Relaxed structures from a DFT study of interstitial H in amorphous In-Zn oxide (In:Zn = 1:2)

They can include metastable forms and reference structures, such as a clean host or a free molecule. Learned potentials proposed many of the starting structures, and made any amorphous part.

A periodic cell (HIn24O84Zn48, charge +1), relaxed in r2SCAN:
157
Lattice="12.6061 0 0 0 12.6061 0 0 0 12.6061" pbc="T T T"
O 4.844 4.454 0.024
Zn 4.831 8.293 0.238
O 12.594 8.268 0.172
Zn 4.319 12.437 0.294
In 8.046 10.006 0.404
Zn 11.676 6.604 0.494
O 10.228 10.276 0.503
Zn 1.266 11.947 0.457
O 9.567 4.99 0.654
O 12.549 4.933 0.871
In 11.844 1.516 0.966
Zn 8.105 3.766 0.994
O 4.265 1.721 1.109
O 6.075 9.537 1.087
Zn 2.552 2.663 1.223
Zn 8.751 0.601 1.524
In 8.632 6.773 1.54
O 1.231 1.193 1.635
O 1.953 7.123 1.605
O 7.524 2.118 1.789
O 0.799 10.654 1.808
O 7.179 5.337 1.863
Zn 0.798 8.694 1.928
In 5.094 5.071 1.984
O 4.831 7.188 2.019
Zn 11.388 10.949 2.006
O 7.888 11.462 1.981
Zn 1.436 5.324 2.109
O 4.115 11.825 2.109
O 10.661 0.16 2.154
O 10.708 2.777 2.164
O 10.664 6.765 2.315
Zn 5.929 11.155 2.289
O 2.965 4.205 2.356
In 11.055 4.701 2.548
Zn 2.489 11.088 2.806
Zn 4.49 1.04 2.917
O 8.204 8.352 2.881
Zn 3.179 7.549 3.053
In 6.175 8.335 3.174
Zn 8.736 10.219 3.347
Zn 1.346 1.09 3.586
Zn 10.735 1.49 3.647
O 5.374 3.825 3.621
O 3.034 9.411 3.641
O 10.75 9.967 3.577
O 0.222 4.917 3.697
Zn 11.082 8.043 3.674
In 6.988 2.43 3.79
O 0.458 8.171 3.926
O 6.014 10.28 4.013
O 3.124 1.7 4.165
O 5.811 0.767 4.298
O 1.429 11.789 4.434
O 9.002 1.697 4.465
In 3.443 3.938 4.467
O 2.876 6.182 4.481
O 12.411 1.769 4.578
Zn 0.943 6.434 4.742
O 10.364 4.505 4.997
O 5.375 7.817 5.08
In 1.388 9.719 5.057
Zn 4.384 9.691 5.115
O 8.734 10.788 5.2
Zn 6.269 11.718 5.328
Zn 9.096 0.1 5.477
In 12.399 3.757 5.517
O 10.596 7.844 5.593
O 7.257 3.331 5.684
Zn 0.146 0.115 5.801
Zn 9.237 3.167 5.83
O 1.887 3.411 5.814
Zn 9.649 6.117 5.821
In 10.646 10.134 5.756
In 3.622 0.721 5.957
O 4.395 11.411 6.16
In 3.796 6.831 6.274
O 2.842 8.84 6.309
O 10.889 12.5 6.326
O 4.319 4.652 6.379
In 6.363 5.035 6.531
O 0.425 5.707 6.543
O 7.897 6.46 6.51
H 2.151 3.86 6.642
O 12.574 10.141 6.554
Zn 6.664 8.08 6.681
O 7.489 12.56 6.656
O 1.719 0.581 6.93
Zn 11.771 7.126 6.929
O 6.492 9.886 7.165
Zn 8.156 10.739 7.193
In 6.934 1.817 7.304
O 11.907 2.752 7.423
O 4.763 1.668 7.459
O 5.513 6.807 7.628
O 9.091 2.483 7.659
Zn 10.567 1.137 7.848
O 9.93 10.164 7.817
Zn 4.888 10.561 7.947
Zn 1.121 2.225 7.975
O 10.292 5.911 7.971
O 6.435 3.768 8.236
O 2.807 6.933 8.236
Zn 2.306 8.85 8.172
In 4.302 3.539 8.508
O 2.236 3.738 8.456
Zn 10.838 4.018 8.487
Zn 8.505 6.547 8.484
Zn 2.156 12.156 8.504
In 1.346 5.609 8.648
O 12.528 7.838 8.569
In 12.046 9.908 8.615
O 1.477 10.394 9.142
O 8.007 8.236 9.208
O 4.086 9.176 9.174
O 4.022 11.84 9.206
O 7.112 1.281 9.474
In 4.613 7.165 9.476
Zn 5.2 0.686 9.648
O 1.435 1.057 9.565
O 12.29 4.875 9.635
Zn 11.362 6.678 9.604
Zn 9.079 9.716 9.565
O 10.742 0.54 9.731
In 7.819 3.364 9.696
O 4.548 5.111 9.953
O 9.803 3.697 10.168
O 7.853 5.631 10.205
O 4.376 2.304 10.392
O 10.937 9.915 10.368
Zn 12.489 0.91 10.557
In 3.151 10.416 10.64
Zn 2.67 1.551 10.948
Zn 7.524 7.601 10.926
Zn 7.591 0.116 11.008
Zn 10.091 2.033 11.018
O 8.312 10.891 11.022
O 1.802 5.912 11.087
Zn 6.106 5.254 11.294
Zn 9.47 5.285 11.349
O 10.724 6.801 11.348
Zn 3.311 4.685 11.425
O 5.652 7.264 11.351
In 0.381 4.275 11.533
In 10.367 11.673 11.457
O 11.894 2.488 11.71
O 7.24 3.473 11.733
O 5.807 0.286 11.766
O 2.715 12.185 11.812
O 2.129 3.151 11.963
Zn 10.852 8.756 11.981
O 9.166 0.754 12.136
O 3.149 8.916 12.053
Zn 1.798 7.51 12.22
O 12.209 12.437 12.182
In 5.567 2.394 12.254
O 8.555 8.049 12.478

A periodic cell (HIn24O84Zn48, charge +1), relaxed in HSE06:
157
Lattice="12.6061 0 0 0 12.6061 0 0 0 12.6061" pbc="T T T"
O 4.886 4.446 0.023
O 0.025 8.287 0.195
Zn 4.859 8.3 0.226
Zn 4.307 12.435 0.284
In 8.061 9.995 0.393
Zn 11.668 6.643 0.477
O 10.241 10.28 0.483
Zn 1.262 11.946 0.458
O 9.571 5.007 0.629
O 12.559 4.976 0.855
In 11.873 1.523 0.981
Zn 8.102 3.775 0.955
O 4.281 1.72 1.083
O 6.097 9.531 1.094
Zn 2.572 2.662 1.225
Zn 8.759 0.594 1.528
In 8.621 6.771 1.543
O 1.243 1.203 1.655
O 1.958 7.142 1.657
O 7.58 2.138 1.804
O 0.806 10.671 1.825
O 7.197 5.325 1.871
In 5.125 5.061 1.978
O 4.854 7.17 2.03
Zn 0.817 8.714 1.964
Zn 11.379 10.961 2.014
O 7.912 11.438 1.961
Zn 1.444 5.334 2.117
O 4.126 11.82 2.097
O 10.676 0.18 2.153
O 10.753 2.794 2.162
O 10.651 6.77 2.299
Zn 5.946 11.153 2.297
O 2.971 4.21 2.358
In 11.074 4.72 2.466
Zn 2.507 11.087 2.822
Zn 4.498 1.042 2.901
O 8.196 8.313 2.919
Zn 3.211 7.543 3.076
In 6.176 8.334 3.175
Zn 8.718 10.198 3.351
Zn 1.356 1.099 3.612
Zn 10.728 1.516 3.644
O 5.374 3.789 3.584
O 10.734 9.961 3.573
O 0.184 4.928 3.683
Zn 11.072 8.037 3.672
O 3.025 9.408 3.662
In 7.015 2.43 3.783
O 0.442 8.186 3.955
O 6.02 10.262 4.013
O 5.902 0.723 4.169
O 3.157 1.677 4.186
O 9.013 1.703 4.489
In 3.468 3.938 4.458
O 2.872 6.181 4.493
O 1.448 11.787 4.451
O 12.406 1.758 4.589
Zn 0.941 6.428 4.722
O 10.352 4.494 5.074
O 5.36 7.818 5.077
In 1.388 9.722 5.071
Zn 4.383 9.683 5.118
O 8.736 10.791 5.199
Zn 6.244 11.743 5.299
Zn 9.097 0.104 5.507
In 12.374 3.751 5.491
O 10.575 7.843 5.592
O 7.224 3.312 5.692
O 1.863 3.44 5.733
In 10.615 10.1 5.745
Zn 0.116 0.077 5.801
Zn 9.628 6.12 5.827
Zn 9.206 3.159 5.862
In 3.567 0.692 5.976
O 4.389 11.412 6.147
In 3.795 6.83 6.268
O 2.806 8.827 6.332
O 4.329 4.656 6.351
O 10.868 12.538 6.374
O 0.385 5.713 6.52
O 7.884 6.428 6.549
O 12.541 10.207 6.517
H 2.163 3.745 6.61
In 6.354 5.012 6.568
O 7.464 12.558 6.643
Zn 6.641 8.055 6.689
O 1.692 0.558 6.944
Zn 11.742 7.141 6.949
O 6.471 9.854 7.198
Zn 8.12 10.73 7.165
In 6.903 1.797 7.308
O 4.746 1.669 7.409
O 11.895 2.801 7.437
O 5.483 6.792 7.634
O 9.037 2.488 7.7
O 9.913 10.163 7.802
Zn 10.541 1.174 7.879
Zn 4.845 10.508 7.943
Zn 1.072 2.178 7.976
O 10.333 5.971 8.022
O 2.774 6.866 8.213
Zn 2.195 8.776 8.187
O 6.424 3.743 8.255
O 2.256 3.667 8.351
In 4.307 3.492 8.519
Zn 10.876 4.084 8.52
In 1.343 5.498 8.473
Zn 8.527 6.566 8.507
O 12.56 7.933 8.525
Zn 2.149 12.153 8.534
In 12.02 9.98 8.575
O 1.441 10.407 9.144
O 8.028 8.25 9.23
O 3.996 9.126 9.164
O 4.019 11.804 9.211
O 7.103 1.26 9.463
In 4.556 7.131 9.464
O 1.42 1.057 9.578
O 12.369 4.922 9.645
Zn 11.484 6.743 9.629
Zn 9.09 9.733 9.574
Zn 5.211 0.63 9.694
In 7.857 3.335 9.665
O 10.741 0.577 9.759
O 4.524 5.078 9.936
O 9.821 3.724 10.17
O 7.851 5.624 10.198
O 10.957 9.987 10.345
O 4.372 2.268 10.374
Zn 12.482 0.931 10.583
In 3.114 10.391 10.625
Zn 7.485 7.604 10.918
Zn 7.604 0.131 11.018
Zn 2.666 1.54 10.953
O 8.324 10.904 11.037
Zn 10.122 2.076 11.056
Zn 6.108 5.232 11.241
O 1.842 5.915 11.2
Zn 9.481 5.339 11.326
O 10.737 6.87 11.332
O 5.61 7.247 11.314
In 0.434 4.299 11.545
Zn 3.334 4.7 11.462
In 10.361 11.707 11.469
O 11.926 2.522 11.739
O 7.242 3.435 11.69
O 5.808 0.283 11.761
O 2.708 12.163 11.802
Zn 10.97 8.834 11.947
O 2.149 3.142 11.964
O 9.173 0.775 12.137
O 3.168 8.947 12.074
In 5.561 2.39 12.22
O 12.202 12.457 12.201
Zn 1.84 7.524 12.277
O 8.475 8.026 12.5

A periodic cell (HIn24O84Zn48, charge -1), relaxed in r2SCAN:
157
Lattice="12.6061 0 0 0 12.6061 0 0 0 12.6061" pbc="T T T"
O 4.637 4.553 0.279
Zn 4.916 8.353 0.298
O 12.539 8.41 0.292
In 8.028 10.078 0.349
Zn 4.364 12.396 0.317
O 10.194 10.334 0.503
Zn 1.28 11.957 0.454
O 9.584 5.015 0.638
Zn 11.773 6.68 0.604
O 5.981 9.923 0.61
In 11.839 1.549 0.921
Zn 8.12 3.774 0.938
O 12.526 4.939 0.888
O 4.167 1.694 1.084
Zn 2.542 2.744 1.217
O 7.022 5.512 1.283
In 8.634 6.84 1.415
Zn 8.746 0.603 1.525
O 1.211 1.256 1.633
O 1.861 7.17 1.744
O 7.586 2.164 1.812
O 0.763 10.722 1.853
Zn 11.354 10.959 2.019
O 7.849 11.483 2.006
O 10.663 0.175 2.115
O 10.724 2.786 2.15
Zn 1.417 5.312 2.122
O 4.87 7.36 2.081
Zn 0.723 8.784 2.067
O 4.148 11.884 2.221
In 5.164 5.142 2.316
O 10.603 6.812 2.34
Zn 5.859 10.946 2.285
O 2.878 4.194 2.526
In 10.998 4.725 2.544
O 8.071 8.432 2.666
Zn 2.485 11.16 2.815
Zn 4.451 1.214 2.948
Zn 3.197 7.607 3.066
Zn 8.668 10.244 3.333
O 5.194 3.389 3.486
Zn 1.336 1.094 3.579
Zn 10.748 1.471 3.613
In 6.275 7.97 3.612
O 10.66 9.981 3.591
O 0.178 4.964 3.671
O 2.937 9.456 3.681
In 6.978 2.288 3.816
Zn 10.992 8.047 3.758
O 0.356 8.248 3.971
O 6.017 10.05 4.018
O 6.144 6.002 4.196
O 3.053 1.712 4.29
O 5.73 0.667 4.394
O 8.999 1.641 4.402
O 1.348 11.785 4.398
O 2.87 6.271 4.54
O 12.398 1.761 4.58
In 3.31 3.903 4.634
Zn 0.912 6.505 4.675
O 10.314 4.534 4.848
Zn 4.273 9.719 5.107
In 1.313 9.761 5.111
O 8.631 10.819 5.209
H 4.97 8.116 5.259
Zn 6.361 11.586 5.305
In 12.363 3.762 5.433
Zn 9.098 0.139 5.543
O 7.27 3.332 5.614
Zn 9.249 3.181 5.721
O 10.564 7.915 5.694
Zn 0.183 0.062 5.804
Zn 9.671 6.111 5.844
In 10.566 10.155 5.778
In 3.855 0.703 5.954
O 1.757 3.63 6.101
In 6.402 5.175 6.168
O 4.466 11.334 6.167
In 3.758 6.912 6.342
O 10.904 12.509 6.296
O 4.342 4.686 6.409
O 0.224 5.851 6.383
O 2.691 8.857 6.4
O 7.946 6.532 6.632
O 12.505 10.267 6.573
O 7.463 0.01 6.675
O 1.873 0.474 6.853
Zn 11.667 7.178 7.186
O 6.542 9.914 7.32
Zn 8.141 10.898 7.297
In 7.052 1.924 7.361
O 11.997 2.778 7.414
Zn 6.963 8.096 7.431
O 4.888 1.715 7.48
O 9.182 2.414 7.482
O 5.453 6.912 7.628
Zn 1.321 2.189 7.652
Zn 10.675 1.191 7.811
O 10.347 5.779 7.769
In 1.458 5.05 7.882
O 9.904 10.268 7.857
Zn 4.838 10.48 7.967
O 6.583 3.963 8.143
O 2.683 6.7 8.203
Zn 2.052 8.662 8.241
In 4.497 3.685 8.454
Zn 10.979 4.081 8.511
Zn 2.248 12.156 8.526
Zn 8.741 6.394 8.562
O 0.059 8.056 8.609
In 12.027 10.098 8.647
O 2.437 3.459 8.755
O 8.103 8.188 9.124
O 3.926 9.073 9.125
O 1.455 10.466 9.186
O 4.106 11.802 9.231
O 1.455 1.06 9.477
O 7.174 1.447 9.52
O 12.577 4.887 9.461
In 4.512 7.11 9.527
Zn 9.068 9.751 9.582
O 10.825 0.507 9.686
Zn 5.213 0.715 9.696
In 7.711 3.58 9.824
O 9.807 3.695 10.095
O 4.53 5.142 10.079
Zn 12.6 6.801 10.07
O 4.49 2.401 10.329
O 8.074 5.705 10.288
Zn 2.579 2.269 10.412
O 10.919 9.919 10.394
Zn 12.58 0.898 10.542
In 3.15 10.358 10.645
Zn 10.123 2.012 10.879
Zn 7.557 7.564 10.866
Zn 7.59 0.228 11.045
O 8.328 10.986 10.96
Zn 9.748 5.328 11.293
O 1.608 6.136 11.269
O 11.099 6.716 11.314
O 5.723 7.3 11.377
In 0.334 4.336 11.505
Zn 3.251 4.966 11.532
In 10.383 11.703 11.458
O 11.912 2.514 11.645
O 5.813 0.414 11.776
O 7.087 3.602 11.807
Zn 6.132 5.446 11.946
O 2.785 11.909 11.945
O 2.133 3.349 11.964
Zn 10.795 8.733 11.984
O 3.242 8.793 11.999
O 9.211 0.814 12.121
O 12.231 12.469 12.167
In 5.39 2.509 12.262
O 8.716 8.127 12.33
Zn 1.786 7.676 12.429

A periodic cell (HIn24O84Zn48, charge -1), relaxed in HSE06:
157
Lattice="12.6061 0 0 0 12.6061 0 0 0 12.6061" pbc="T T T"
O 4.639 4.555 0.278
Zn 4.919 8.353 0.28
O 12.534 8.4 0.306
In 8.043 10.089 0.333
Zn 4.336 12.414 0.304
Zn 1.257 11.934 0.432
O 10.198 10.351 0.485
Zn 11.753 6.674 0.6
O 6.014 9.895 0.614
O 9.576 5.021 0.65
In 11.858 1.554 0.928
Zn 8.105 3.778 0.934
O 12.533 4.946 0.89
O 4.177 1.705 1.076
Zn 2.548 2.749 1.214
O 7.023 5.521 1.277
In 8.634 6.84 1.424
Zn 8.752 0.598 1.531
O 1.215 1.264 1.638
O 7.617 2.174 1.844
O 1.865 7.178 1.756
O 0.764 10.722 1.851
Zn 11.345 10.97 2.024
O 7.865 11.463 1.997
O 10.676 0.194 2.111
O 10.762 2.803 2.146
Zn 1.418 5.323 2.138
O 4.874 7.35 2.085
Zn 0.724 8.784 2.079
O 4.151 11.88 2.204
In 5.18 5.143 2.313
O 10.597 6.8 2.345
Zn 5.863 10.93 2.274
O 2.872 4.191 2.536
In 11.012 4.732 2.544
O 8.082 8.389 2.715
Zn 2.487 11.154 2.816
Zn 4.451 1.202 2.942
Zn 3.204 7.606 3.075
Zn 8.659 10.221 3.342
O 5.204 3.408 3.485
Zn 1.34 1.11 3.586
Zn 10.748 1.496 3.607
In 6.27 7.963 3.607
O 10.66 9.976 3.593
O 0.169 4.977 3.68
O 2.934 9.457 3.686
In 6.978 2.291 3.821
Zn 10.992 8.044 3.764
O 0.357 8.252 3.984
O 6.024 10.043 4.014
O 6.154 6.005 4.192
O 3.068 1.709 4.299
O 5.741 0.675 4.369
O 9.003 1.632 4.405
O 1.346 11.778 4.402
O 12.401 1.774 4.583
In 3.321 3.904 4.628
O 2.871 6.274 4.551
Zn 0.916 6.506 4.692
O 10.323 4.525 4.869
Zn 4.276 9.729 5.101
In 1.314 9.761 5.113
H 4.975 8.1 5.247
O 8.653 10.818 5.214
Zn 6.349 11.608 5.29
In 12.367 3.771 5.433
Zn 9.114 0.142 5.561
O 7.266 3.326 5.613
Zn 9.245 3.167 5.717
O 10.558 7.905 5.697
Zn 0.186 0.074 5.792
In 10.567 10.139 5.778
Zn 9.669 6.105 5.867
In 3.85 0.706 5.962
O 1.759 3.646 6.078
In 6.402 5.165 6.146
O 4.471 11.348 6.16
In 3.76 6.913 6.338
O 10.921 12.503 6.311
O 4.356 4.687 6.396
O 0.223 5.846 6.397
O 2.693 8.861 6.391
O 7.934 6.503 6.648
O 12.494 10.225 6.57
O 7.46 0.011 6.662
O 1.879 0.479 6.854
Zn 11.666 7.173 7.193
O 6.539 9.902 7.343
Zn 8.133 10.885 7.263
In 7.054 1.917 7.362
O 11.998 2.796 7.411
Zn 6.96 8.083 7.449
O 4.895 1.725 7.455
O 9.171 2.39 7.473
Zn 1.319 2.196 7.637
O 5.437 6.918 7.624
Zn 10.677 1.197 7.816
O 10.345 5.789 7.793
O 9.904 10.261 7.849
In 1.46 5.048 7.876
Zn 4.835 10.477 7.969
O 6.587 3.95 8.147
O 2.679 6.691 8.179
Zn 2.049 8.656 8.229
In 4.506 3.687 8.435
Zn 10.991 4.094 8.528
Zn 2.235 12.168 8.542
Zn 8.724 6.38 8.574
O 0.059 8.05 8.62
In 12.026 10.077 8.639
O 2.451 3.462 8.716
O 8.111 8.182 9.137
O 3.909 9.059 9.131
O 1.441 10.468 9.181
O 4.096 11.793 9.232
O 1.443 1.077 9.478
O 7.169 1.446 9.515
O 12.601 4.877 9.477
In 4.508 7.104 9.51
Zn 9.076 9.753 9.575
O 10.821 0.523 9.699
Zn 5.208 0.709 9.705
In 7.701 3.571 9.827
O 9.788 3.693 10.095
O 4.505 5.144 10.053
Zn 12.597 6.789 10.081
O 4.486 2.405 10.31
O 8.056 5.694 10.304
Zn 2.575 2.3 10.382
O 10.928 9.942 10.386
Zn 12.57 0.919 10.545
In 3.134 10.345 10.632
Zn 10.129 2.02 10.896
Zn 7.559 7.566 10.877
Zn 7.585 0.234 11.048
O 8.333 10.989 10.958
Zn 9.732 5.328 11.304
O 1.603 6.141 11.284
O 11.086 6.72 11.316
O 5.713 7.291 11.354
In 10.381 11.717 11.45
In 0.345 4.341 11.522
Zn 3.254 4.973 11.527
O 11.913 2.53 11.664
O 5.799 0.424 11.766
O 7.073 3.583 11.803
Zn 6.135 5.444 11.946
O 2.773 11.879 11.937
O 2.135 3.354 11.954
O 3.237 8.803 11.998
Zn 10.813 8.755 11.979
O 9.204 0.811 12.119
In 5.366 2.516 12.235
O 12.219 12.484 12.166
Zn 1.787 7.681 12.445
O 8.709 8.13 12.353

A periodic cell (HIn24O84Zn48, charge +1), relaxed in r2SCAN:
157
Lattice="12.6061 0 0 0 12.6061 0 0 0 12.6061" pbc="T T T"
O 4.832 4.532 0.067
Zn 4.888 8.256 0.208
O 12.535 8.351 0.303
Zn 4.204 12.498 0.259
In 8.076 9.977 0.411
Zn 1.238 11.888 0.439
O 10.219 10.277 0.51
O 9.564 5.064 0.561
Zn 11.688 6.633 0.567
In 11.821 1.533 0.945
O 12.491 4.907 0.854
Zn 8.141 3.808 0.963
O 4.208 1.757 1.108
O 6.104 9.512 1.066
Zn 2.497 2.691 1.17
Zn 8.716 0.657 1.507
In 8.638 6.778 1.51
O 1.204 1.227 1.608
O 7.451 2.178 1.769
O 1.873 7.157 1.751
O 7.196 5.339 1.923
O 0.766 10.685 1.864
O 7.869 11.504 1.938
Zn 1.389 5.307 2.038
O 4.824 7.188 2.036
Zn 11.353 10.96 2.014
O 10.628 0.172 2.134
O 10.614 2.778 2.108
In 5.092 5.064 2.052
Zn 0.693 8.737 2.074
O 4.106 11.87 2.119
Zn 5.914 11.198 2.197
O 2.917 4.224 2.35
O 10.64 6.749 2.374
In 11.022 4.681 2.567
O 8.209 8.417 2.779
Zn 2.495 11.081 2.788
Zn 4.404 1.103 2.915
Zn 3.192 7.544 3.093
In 6.187 8.38 3.129
Zn 8.709 10.293 3.337
Zn 1.283 1.053 3.549
Zn 10.669 1.494 3.621
O 10.706 9.974 3.586
O 5.243 3.822 3.693
O 0.239 4.88 3.655
Zn 11.001 8.041 3.745
O 3.016 9.409 3.674
In 6.918 2.473 3.8
O 6.044 10.34 3.942
O 0.393 8.23 3.999
O 3.016 1.76 4.183
O 5.701 0.824 4.329
O 8.93 1.679 4.441
O 1.452 11.801 4.41
In 3.196 3.943 4.481
O 12.358 1.728 4.551
O 2.86 6.176 4.578
Zn 0.864 6.461 4.674
O 10.332 4.455 4.891
O 5.357 7.92 5.049
Zn 4.407 9.78 5.045
In 1.371 9.767 5.099
O 8.695 10.8 5.209
Zn 6.296 11.764 5.267
In 12.367 3.707 5.449
Zn 9.095 0.119 5.524
O 7.252 3.347 5.697
O 10.584 7.883 5.683
Zn 0.133 0.026 5.808
Zn 9.226 3.148 5.823
Zn 9.694 6.082 5.798
In 10.598 10.112 5.77
In 3.673 0.702 5.885
O 1.784 3.605 6.088
O 4.442 11.409 6.143
In 3.774 7.049 6.237
O 10.867 12.562 6.346
H 4.637 3.354 6.407
O 4.438 4.33 6.408
O 0.198 5.799 6.387
O 2.779 8.931 6.399
O 7.907 6.516 6.453
O 12.538 10.33 6.538
In 6.45 5.055 6.581
Zn 6.705 8.065 6.681
O 7.454 12.55 6.657
O 1.788 0.49 6.868
Zn 11.655 7.139 7.195
O 6.461 9.828 7.229
Zn 8.096 10.739 7.202
O 4.801 1.832 7.266
In 6.961 1.799 7.367
O 11.948 2.783 7.433
O 5.444 6.746 7.541
Zn 1.242 2.173 7.74
O 9.062 2.446 7.651
In 1.516 5.022 7.839
O 10.254 5.808 7.771
O 9.902 10.226 7.83
Zn 10.616 1.204 7.867
Zn 4.807 10.467 7.918
O 2.73 6.683 8.094
Zn 2.039 8.648 8.208
O 6.509 3.809 8.302
Zn 11.017 4.164 8.514
Zn 8.681 6.587 8.494
Zn 2.226 12.139 8.509
O 0.08 8.059 8.569
In 12.009 10.096 8.619
In 4.46 3.476 8.712
O 2.397 3.418 8.826
O 3.895 9.05 9.098
O 8.038 8.237 9.154
O 1.44 10.454 9.162
O 4.092 11.768 9.22
O 0.019 4.929 9.426
In 4.531 7.11 9.422
O 1.429 1.016 9.495
O 7.1 1.302 9.523
Zn 9.069 9.736 9.574
O 10.787 0.51 9.728
In 7.938 3.39 9.722
Zn 5.224 0.538 9.908
O 4.529 5.133 10.041
O 9.944 3.73 10.144
Zn 0.011 6.822 10.057
O 7.965 5.646 10.192
O 10.92 9.93 10.382
Zn 2.526 2.153 10.526
O 4.461 2.243 10.469
Zn 12.561 0.821 10.563
In 3.096 10.338 10.615
Zn 7.555 7.587 10.871
Zn 10.192 2.033 10.961
O 8.302 10.907 11.038
Zn 7.627 0.153 11.053
Zn 9.663 5.414 11.238
Zn 6.145 5.272 11.327
O 1.644 6.142 11.265
O 11.08 6.752 11.254
O 5.689 7.27 11.283
In 0.33 4.335 11.466
Zn 3.254 4.963 11.54
In 10.355 11.677 11.479
O 11.988 2.477 11.668
O 7.225 3.528 11.724
O 5.852 0.298 11.885
O 2.695 11.96 11.854
O 2.139 3.372 11.963
Zn 10.826 8.719 11.954
O 9.202 0.818 12.126
O 3.221 8.867 12.059
O 12.187 12.433 12.203
In 5.588 2.434 12.345
Zn 1.782 7.679 12.436
O 8.68 8.03 12.39

A periodic cell (HIn24O84Zn48, charge +1), relaxed in HSE06:
157
Lattice="12.6061 0 0 0 12.6061 0 0 0 12.6061" pbc="T T T"
O 4.819 4.539 0.06
Zn 4.895 8.264 0.193
O 12.537 8.343 0.315
Zn 4.19 12.502 0.258
In 8.087 9.986 0.399
Zn 1.219 11.849 0.406
O 10.223 10.289 0.496
O 9.552 5.066 0.572
Zn 11.666 6.635 0.563
O 12.498 4.925 0.854
In 11.847 1.531 0.957
Zn 8.111 3.815 0.959
O 4.214 1.764 1.093
O 6.122 9.503 1.062
Zn 2.503 2.698 1.164
Zn 8.73 0.648 1.524
In 8.632 6.777 1.52
O 1.214 1.241 1.62
O 7.505 2.186 1.816
O 1.883 7.165 1.759
O 7.179 5.355 1.896
O 0.771 10.685 1.862
O 7.884 11.481 1.933
In 5.093 5.063 2.042
O 4.83 7.183 2.042
Zn 11.346 10.966 2.024
O 10.649 0.186 2.138
O 10.674 2.791 2.115
Zn 1.389 5.32 2.054
Zn 0.703 8.738 2.083
O 4.115 11.874 2.115
Zn 5.921 11.18 2.196
O 2.913 4.224 2.36
O 10.628 6.739 2.377
In 11.036 4.69 2.56
O 8.196 8.373 2.825
Zn 2.498 11.086 2.792
Zn 4.407 1.109 2.909
Zn 3.202 7.545 3.1
In 6.182 8.375 3.123
Zn 8.698 10.26 3.349
Zn 1.292 1.068 3.561
Zn 10.679 1.516 3.621
O 10.703 9.962 3.587
O 5.246 3.814 3.666
O 0.228 4.897 3.66
Zn 11.004 8.032 3.749
O 3.008 9.414 3.678
In 6.93 2.471 3.809
O 6.058 10.328 3.941
O 0.396 8.23 4.008
O 3.036 1.753 4.202
O 5.725 0.826 4.298
O 1.437 11.793 4.413
O 8.948 1.666 4.459
In 3.213 3.94 4.477
O 12.369 1.742 4.563
O 2.868 6.175 4.585
Zn 0.873 6.459 4.69
O 10.341 4.452 4.909
O 5.341 7.922 5.036
Zn 4.409 9.788 5.031
In 1.364 9.769 5.096
O 8.719 10.797 5.215
Zn 6.292 11.783 5.253
In 12.37 3.718 5.447
Zn 9.121 0.113 5.551
O 7.253 3.343 5.696
O 10.581 7.87 5.684
Zn 0.136 0.039 5.803
Zn 9.229 3.137 5.821
Zn 9.689 6.074 5.818
In 10.596 10.082 5.771
In 3.677 0.703 5.9
O 1.785 3.632 6.065
O 4.448 11.416 6.13
In 3.763 7.063 6.231
H 4.668 3.33 6.391
O 4.462 4.299 6.389
O 0.198 5.8 6.4
O 2.764 8.929 6.39
O 10.888 12.568 6.375
O 7.893 6.497 6.467
O 12.524 10.291 6.534
In 6.453 5.039 6.586
Zn 6.68 8.049 6.651
O 7.457 12.549 6.652
O 1.802 0.492 6.871
Zn 11.65 7.133 7.204
O 6.464 9.803 7.244
Zn 8.09 10.725 7.179
O 4.824 1.825 7.256
In 6.979 1.79 7.371
O 11.953 2.806 7.431
O 5.424 6.728 7.519
Zn 1.238 2.176 7.724
O 9.055 2.443 7.652
In 1.509 5.023 7.836
O 10.249 5.817 7.789
O 9.907 10.216 7.825
Zn 10.616 1.216 7.88
Zn 4.811 10.461 7.913
O 2.727 6.672 8.075
Zn 2.031 8.641 8.201
O 6.511 3.805 8.301
Zn 11.017 4.174 8.531
Zn 8.666 6.588 8.507
Zn 2.213 12.146 8.528
O 0.073 8.053 8.582
In 12.009 10.079 8.61
In 4.465 3.478 8.687
O 2.409 3.423 8.786
O 3.883 9.032 9.091
O 8.065 8.241 9.189
O 1.429 10.451 9.16
O 4.086 11.752 9.216
O 0.031 4.917 9.446
In 4.53 7.103 9.399
O 1.412 1.029 9.493
O 7.098 1.305 9.519
Zn 9.084 9.749 9.578
O 10.775 0.532 9.747
In 7.922 3.388 9.73
Zn 5.22 0.531 9.896
O 4.518 5.133 10.018
O 9.916 3.727 10.149
Zn 0 6.81 10.069
O 7.948 5.64 10.206
O 4.447 2.244 10.43
O 10.937 9.967 10.376
Zn 2.514 2.188 10.488
Zn 12.544 0.845 10.565
In 3.091 10.32 10.598
Zn 7.549 7.591 10.887
Zn 10.193 2.045 10.989
O 8.307 10.919 11.046
Zn 7.62 0.167 11.069
Zn 6.13 5.277 11.314
Zn 9.648 5.415 11.251
O 1.633 6.146 11.275
O 11.06 6.77 11.258
O 5.673 7.271 11.255
In 0.336 4.339 11.485
Zn 3.247 4.974 11.521
In 10.352 11.696 11.482
O 11.986 2.492 11.691
O 7.194 3.511 11.719
O 5.831 0.315 11.867
O 2.139 3.377 11.95
Zn 10.863 8.752 11.946
O 2.699 11.916 11.854
O 3.224 8.864 12.042
O 9.197 0.817 12.135
O 12.181 12.448 12.202
In 5.537 2.445 12.293
Zn 1.786 7.681 12.447
O 8.652 8.033 12.422
